Relaxed surfaces of NbIn3Rh4 (Im-3m)

Miller indices refer to the conventional cell with roughly a = 6.4 Å. A slab's termination, or an adsorbate's site, needn't be the most stable one. Unless it was free, the lattice is the bulk crystal's, which may come from another functional.

A (110) slab (6 In, 2 Nb and 8 Rh atoms), relaxed in RPBE with the first 8 atoms held:
16
Lattice="5.6238 0 0 -1.8746 5.3022 0 0 0 21.6678" pbc="T T F"
Rh 0.937 1.326 9.686
In 3.749 1.326 9.686
In 0 3.977 9.686
Rh 2.812 3.977 9.686
In 0 0 11.982
Rh 2.812 0 11.982
Rh -0.937 2.651 11.982
Nb 1.875 2.651 11.982
In 1.875 2.651 6.991
Nb 0 0 7.54
Rh 2.812 0 7.509
Rh -0.937 2.651 7.509
Rh 1.003 1.418 14.058
Rh 2.746 3.884 14.058
In 3.769 1.312 14.493
In -0.019 3.99 14.493

A (110) slab (6 In, 2 Nb and 8 Rh atoms), relaxed in RPBE with the first 8 atoms held:
16
Lattice="5.6238 0 0 -1.8746 5.3022 0 0 0 21.6678" pbc="T T F"
In 1.875 2.651 5.741
Nb 0 0 6.29
Rh 2.812 0 6.259
Rh -0.937 2.651 6.259
Rh 0.937 1.326 8.436
In 3.749 1.326 8.436
In 0 3.977 8.436
Rh 2.812 3.977 8.436
In 0 0 10.716
Rh 2.812 0 10.698
Rh -0.937 2.651 10.698
Nb 1.875 2.651 10.868
Rh 0.978 1.383 12.847
Rh 2.771 3.919 12.847
In 3.757 1.32 13.26
In -0.008 3.982 13.26

A (110) slab with O added as an adsorbate (6 In, 2 Nb, 1 O and 8 Rh atoms), relaxed in RPBE with the first 8 atoms held:
17
Lattice="5.6238 0 0 -1.8746 5.3022 0 0 0 21.6678" pbc="T T F"
In 3.769 1.312 5.925
In -0.019 3.99 5.925
Rh 1.003 1.418 6.359
Rh 2.746 3.884 6.359
In 0 0 8.436
Rh 2.812 0 8.436
Rh -0.937 2.651 8.436
Nb 1.875 2.651 8.436
In 3.779 1.305 10.689
Rh 0.966 1.367 10.697
Rh 2.783 3.936 10.697
In -0.03 3.998 10.689
Rh 2.812 0 12.84
Rh -0.937 2.651 12.84
In 1.875 2.651 13.221
Nb 0 0 13.347
O 0 0 15.058

A (110) slab with O added as an adsorbate (6 In, 2 Nb, 1 O and 8 Rh atoms), relaxed in RPBE with the first 8 atoms held:
17
Lattice="5.6238 0 0 -1.8746 5.3022 0 0 0 21.6678" pbc="T T F"
In 3.769 1.312 5.925
In -0.019 3.99 5.925
Rh 1.003 1.418 6.359
Rh 2.746 3.884 6.359
In 0 0 8.436
Rh 2.812 0 8.436
Rh -0.937 2.651 8.436
Nb 1.875 2.651 8.436
In 3.703 1.359 10.671
Rh 0.891 1.342 10.761
In -0.017 3.989 10.752
Rh 2.781 4.015 10.761
Rh 2.563 0.391 12.982
Rh 4.236 2.756 12.982
Nb -1.814 5.26 12.985
In 1.459 2.945 13.28
O 4.513 0.786 14.167

A (110) slab (6 In, 2 Nb and 8 Rh atoms), relaxed in RPBE with the first 8 atoms held:
16
Lattice="5.6238 0 0 -1.8746 5.3022 0 0 0 21.6678" pbc="T T F"
In 3.769 1.312 5.925
In -0.019 3.99 5.925
Rh 1.003 1.418 6.359
Rh 2.746 3.884 6.359
In 0 0 8.436
Rh 2.812 0 8.436
Rh -0.937 2.651 8.436
Nb 1.875 2.651 8.436
In 3.717 1.349 10.699
In 0.033 3.954 10.699
Rh 0.921 1.303 10.79
Rh 2.828 3.999 10.79
Nb 0 0 12.887
Rh 2.812 0 12.895
Rh -0.937 2.651 12.895
In 1.875 2.651 13.44

A (110) slab with OH added as an adsorbate (1 H, 6 In, 2 Nb, 1 O and 8 Rh atoms), relaxed in RPBE with the first 8 atoms held:
18
Lattice="5.6238 0 0 -1.8746 5.3022 0 0 0 21.6678" pbc="T T F"
In 3.769 1.312 5.925
In -0.019 3.99 5.925
Rh 1.003 1.418 6.359
Rh 2.746 3.884 6.359
In 0 0 8.436
Rh 2.812 0 8.436
Rh -0.937 2.651 8.436
Nb 1.875 2.651 8.436
In -0.003 3.979 10.643
In 3.745 1.328 10.722
Rh 0.921 1.332 10.756
Rh 2.801 3.989 10.756
Rh -0.981 2.794 12.858
Rh 0.788 5.296 12.858
In 1.845 2.672 13.278
Nb -1.708 5.183 13.253
O 5.502 0.084 15.135
H 4.784 0.603 15.531
